Relaxed crystal structures

Ta3Mo12Co (Pm-3m), relaxed in r2SCAN:
{"group": "Pm-3m", "cell": {"a": 6.324}, "sites": [["Co", "1a", 0, 0, 0], ["Mo", "1b", 0.5, 0.5, 0.5], ["Ta", "3c", 0, 0.5, 0.5], ["Mo", "3d", 0.5, 0, 0], ["Mo", "8g", 0.248, 0.248, 0.248]]}

Sc2MoFe3 (R-3m), relaxed in r2SCAN:
{"group": "R-3m", "cell": {"a": 5.096, "c": 12.333}, "sites": [["Mo", "3a", 0, 0, 0], ["Sc", "6c", 0, 0, 0.3757], ["Fe", "9d", 0.5, 0, 0.5]]}

Lu2MoFe3 (R-3m), relaxed in r2SCAN:
{"group": "R-3m", "cell": {"a": 5.234, "c": 12.519}, "sites": [["Mo", "3a", 0, 0, 0], ["Lu", "6c", 0, 0, 0.3746], ["Fe", "9d", 0.5, 0, 0.5]]}

Y2MoFe3 (R-3m), relaxed in r2SCAN:
{"group": "R-3m", "cell": {"a": 5.346, "c": 12.691}, "sites": [["Mo", "3a", 0, 0, 0], ["Y", "6c", 0, 0, 0.3741], ["Fe", "9d", 0.5, 0, 0.5]]}

Lu2MoFe3 (P63/mmc), relaxed in r2SCAN:
{"group": "P6_3/mmc", "cell": {"a": 5.251, "c": 8.297}, "sites": [["Mo", "2a", 0, 0, 0], ["Lu", "4f", "1/3", "2/3", 0.0601], ["Fe", "6h", 0.8295, 0.659, 0.25]]}

Lu6Mo2Fe9Al (P-3m1), relaxed in r2SCAN:
{"group": "P-3m1", "cell": {"a": 5.217, "c": 12.661}, "sites": [["Al", "1a", 0, 0, 0], ["Mo", "2d", "1/3", "2/3", 0.6655], ["Lu", "2c", 0, 0, 0.3761], ["Lu", "2d", "1/3", "2/3", 0.0412], ["Lu", "2d", "1/3", "2/3", 0.2899], ["Fe", "3f", 0.5, 0, 0.5], ["Fe", "6i", 0.1676, 0.8324, 0.832]]}

Lu10Mo3Fe15CoAl (R3m), relaxed in r2SCAN:
{"group": "R3m", "cell": {"a": 5.185, "c": 63.178}, "sites": [["Al", "3a", 0, 0, -0.0002], ["Mo", "3a", 0, 0, 0.199], ["Mo", "3a", 0, 0, 0.4007], ["Mo", "3a", 0, 0, 0.5992], ["Co", "3a", 0, 0, 0.7999], ["Fe", "9b", 0.5034, 0.4966, 0.1009], ["Fe", "9b", 0.4992, 0.5008, 0.2994], ["Fe", "9b", 0.4974, 0.5026, 0.4989], ["Fe", "9b", 0.5007, 0.4993, 0.7003], ["Fe", "9b", 0.4993, 0.5007, 0.8992], ["Lu", "3a", 0, 0, 0.0758], ["Lu", "3a", 0, 0, 0.1253], ["Lu", "3a", 0, 0, 0.2749], ["Lu", "3a", 0, 0, 0.3248], ["Lu", "3a", 0, 0, 0.4745], ["Lu", "3a", 0, 0, 0.5241], ["Lu", "3a", 0, 0, 0.6748], ["Lu", "3a", 0, 0, 0.7247], ["Lu", "3a", 0, 0, 0.8742], ["Lu", "3a", 0, 0, 0.924]]}

Lu12Mo4Fe18CoAl (P-3m1), relaxed in r2SCAN:
{"group": "P-3m1", "cell": {"a": 5.196, "c": 25.23}, "sites": [["Al", "1a", 0, 0, 0], ["Co", "1b", 0, 0, 0.5], ["Mo", "2d", "2/3", "1/3", 0.1684], ["Mo", "2d", "1/3", "2/3", 0.3355], ["Fe", "6i", 0.8325, 0.1675, 0.0846], ["Fe", "6i", 0.4994, 0.5006, 0.2518], ["Fe", "6i", 0.164, 0.836, 0.4192], ["Lu", "2d", "1/3", "2/3", 0.0209], ["Lu", "2d", "1/3", "2/3", 0.1457], ["Lu", "2c", 0, 0, 0.1896], ["Lu", "2c", 0, 0, 0.3143], ["Lu", "2d", "2/3", "1/3", 0.3561], ["Lu", "2d", "2/3", "1/3", 0.4801]]}

Lu6Mo2CrFe9 (P-3m1), relaxed in r2SCAN:
{"group": "P-3m1", "cell": {"a": 5.216, "c": 12.583}, "sites": [["Cr", "1a", 0, 0, 0], ["Mo", "2d", "1/3", "2/3", 0.6659], ["Lu", "2c", 0, 0, 0.3754], ["Lu", "2d", "1/3", "2/3", 0.042], ["Lu", "2d", "1/3", "2/3", 0.2904], ["Fe", "3f", 0.5, 0, 0.5], ["Fe", "6i", 0.1676, 0.8324, 0.8331]]}

Lu12VMo4ReFe18 (P-3m1), relaxed in r2SCAN:
{"group": "P-3m1", "cell": {"a": 5.221, "c": 25.06}, "sites": [["V", "1a", 0, 0, 0], ["Re", "1b", 0, 0, 0.5], ["Mo", "2d", "2/3", "1/3", 0.167], ["Mo", "2d", "1/3", "2/3", 0.3336], ["Fe", "6i", 0.8331, 0.1669, 0.0832], ["Fe", "6i", 0.4999, 0.5001, 0.2503], ["Fe", "6i", 0.1663, 0.8337, 0.4173], ["Lu", "2d", "1/3", "2/3", 0.0211], ["Lu", "2d", "1/3", "2/3", 0.1457], ["Lu", "2c", 0, 0, 0.1879], ["Lu", "2c", 0, 0, 0.3131], ["Lu", "2d", "2/3", "1/3", 0.3547], ["Lu", "2d", "2/3", "1/3", 0.4795]]}

Lu8Zr2V2Mo3Fe15 (R-3m), relaxed in r2SCAN:
{"group": "R-3m", "cell": {"a": 5.192, "c": 62.77}, "sites": [["Mo", "3a", 0, 0, 0], ["Mo", "6c", 0, 0, 0.1998], ["V", "6c", 0, 0, 0.4004], ["Fe", "18h", 0.4993, 0.5007, 0.1004], ["Fe", "18h", 0.5, 0.5, 0.2997], ["Fe", "9d", 0.5, 0, 0.5], ["Lu", "6c", 0, 0, 0.0755], ["Lu", "6c", 0, 0, 0.125], ["Lu", "6c", 0, 0, 0.2749], ["Lu", "6c", 0, 0, 0.3247], ["Zr", "6c", 0, 0, 0.4753]]}

Lu2MoFe3 (R-3m), relaxed in PBEsol:
{"group": "R-3m", "cell": {"a": 5.161, "c": 11.934}, "sites": [["Mo", "3a", 0, 0, 0], ["Lu", "6c", 0, 0, 0.3747], ["Fe", "9d", 0.5, 0, 0.5]]}
